Relaxed surfaces of In4ZrS8 (R3m)

Miller indices refer to the conventional cell with roughly a = 7.6 Å, c = 18.6 Å. A slab's termination, or an adsorbate's site, needn't be the most stable one. Unless it was free, the lattice is the bulk crystal's, which may come from another functional.

A (01-12) slab (8 In, 16 S and 2 Zr atoms), relaxed in r2SCAN+rVV10 with the first 12 atoms held:
26
Lattice="7.5403 0 0 0 7.5521 0 0 0 23.2221" pbc="T T F"
Zr 1.629 0 10.132
In 5.754 0 10.221
S 0.032 1.876 10.328
S 0.032 5.676 10.328
S 3.718 1.734 10.386
S 3.718 5.818 10.386
S 1.982 0 12.836
S 5.477 0 12.859
S 1.932 3.776 13.019
S 5.669 3.776 13.012
In 3.748 2.003 13.051
In 3.748 5.549 13.051
S 1.694 3.776 7.315
S 5.727 3.776 7.343
S 5.829 0 7.606
S 1.828 0 7.68
In 7.507 1.922 7.825
In 7.507 5.63 7.825
In 3.727 3.776 8.852
In 7.532 0 14.424
Zr 5.577 3.776 15.378
In 1.892 3.776 15.478
S 3.811 1.997 15.705
S 3.811 5.555 15.705
S 7.496 2.045 15.912
S 7.496 5.507 15.912

A (11-20) slab (12 In, 24 S and 3 Zr atoms), relaxed in r2SCAN+rVV10:
39
Lattice="7.5403 0 0 -0.0236 10.6719 0 0 0 26.6369" pbc="T T F"
S 0.015 1.5 7.425
S 0.149 6.349 7.738
In 0.056 3.794 8.193
In 7.498 0.037 9.406
S 1.922 9.145 9.449
S 5.416 9.194 9.369
S 5.579 4.222 9.641
In 5.883 6.74 9.639
S 1.987 4.148 9.781
Zr 1.568 6.671 9.826
S 3.735 6.78 11.28
S 3.828 1.376 11.444
In 7.478 4.05 11.399
In 3.752 9.481 11.407
S 7.489 1.406 11.564
S 7.517 6.728 11.6
Zr 5.456 1.078 13.318
In 1.994 1.223 13.318
S 5.711 3.848 13.318
S 1.707 3.877 13.318
In 3.727 5.329 13.318
S 5.645 9.348 13.318
S 2.02 9.379 13.318
S 7.517 6.728 15.037
S 7.489 1.406 15.073
S 3.828 1.376 15.193
In 7.478 4.05 15.238
In 3.752 9.481 15.23
S 3.735 6.78 15.357
Zr 1.568 6.671 16.811
S 1.987 4.148 16.856
S 5.579 4.222 16.996
In 5.883 6.74 16.998
In 7.498 0.037 17.231
S 1.922 9.145 17.188
S 5.416 9.194 17.268
In 0.056 3.794 18.444
S 0.149 6.349 18.899
S 0.015 1.5 19.212

A (02-21) slab (16 In, 32 S and 4 Zr atoms), relaxed in r2SCAN+rVV10 with the first 18 atoms held:
52
Lattice="7.5521 0 0 -3.776 12.4952 0 0 0 28.5961" pbc="T T F"
S 0 5.722 12.191
S 3.776 5.755 12.378
S -2.042 11.923 12.455
S 2.042 11.923 12.455
Zr 3.776 9.926 13.117
S 0 2.074 13.94
S 3.776 2.313 13.996
S -1.9 8.565 13.976
S 1.9 8.565 13.976
In 0 4.54 14.377
In 3.776 6.875 14.656
In 2.003 0.593 14.852
In 5.549 0.593 14.852
S 3.776 11.399 15.411
S 0 11.432 15.598
S 2.042 5.105 15.675
S 5.51 5.105 15.675
Zr 3.776 3.107 16.337
S 3.776 3.13 7.644
S 0 3.241 7.586
In 1.917 1.699 8.626
In 5.635 1.699 8.626
S 0 12.397 8.915
S 0 0.076 9.104
S 1.878 6.149 9.246
S 5.674 6.149 9.246
Zr 0 4.526 9.667
In 3.776 4.576 9.758
S 0 8.876 10.593
S 3.776 9.146 10.795
S 1.794 2.936 10.854
S 5.758 2.936 10.854
In 0 11.27 11.095
In 0 1.108 11.433
In -1.922 7.444 11.529
In 1.922 7.444 11.529
S 0 7.824 17.148
S 3.776 7.853 17.194
S 1.931 1.711 17.267
S 5.622 1.711 17.267
In 3.776 10.327 17.627
In 0 12.471 17.812
In 1.928 6.178 18.06
In 5.624 6.178 18.06
S 3.776 4.583 18.668
S 0 4.586 18.978
S -1.762 10.919 19.048
S 1.762 10.919 19.048
Zr 0 9.082 19.155
S -1.838 7.713 20.435
S 1.838 7.713 20.435
In 0 6.197 20.757

A (11-23) slab (16 In, 32 S and 4 Zr atoms), relaxed in r2SCAN+rVV10 with the first 19 atoms held:
52
Lattice="7.5403 0 0 -3.7583 12.5219 0 0 0 28.5729" pbc="T T F"
In 3.792 5.825 12.229
S 2.064 3.931 12.909
S 5.558 3.922 12.888
S 3.75 10.24 13.037
S 0.064 10.136 13.151
In -1.972 8.497 13.741
Zr 2.153 8.459 13.66
In 3.792 2.202 13.936
In 0.02 4.549 14.219
S 3.75 6.845 14.637
S 0.064 6.999 14.629
S 1.871 0.581 14.656
S 5.608 0.583 14.662
In 0.034 11.515 15.448
S -1.695 9.621 16.127
S 1.8 9.611 16.106
S 3.75 3.408 16.256
S 0.064 3.304 16.369
Zr 2.153 1.627 16.878
In -0.086 2.909 7.827
S 1.792 1.463 8.175
S 5.529 1.535 8.235
S -1.913 10.602 9.539
S 2.126 10.611 9.481
In -3.665 12.444 9.479
S -0.124 4.516 9.618
S 3.729 4.443 9.914
In 1.842 2.847 10.543
Zr 5.558 2.837 10.454
In 3.816 9.148 10.782
In 0.102 11.18 10.902
S 3.811 1.144 11.346
S -1.969 7.422 11.387
S 1.904 7.452 11.404
S -0.045 1.356 11.474
In 5.691 1.587 17.074
In 0.065 7.95 17.12
In 3.809 10.317 17.5
S 5.63 6.216 17.705
S 1.805 6.144 17.789
S 0.025 12.518 17.822
S 0.152 0.187 17.925
In 0.088 4.458 18.839
In 3.783 4.354 19.026
S 1.922 2.78 19.308
S 5.734 2.872 19.339
S -0.06 9.058 19.424
S 3.797 9.109 19.667
Zr -1.855 7.274 19.836
In 1.87 7.376 19.981
S -0.048 5.926 20.998
S 3.808 5.977 20.997
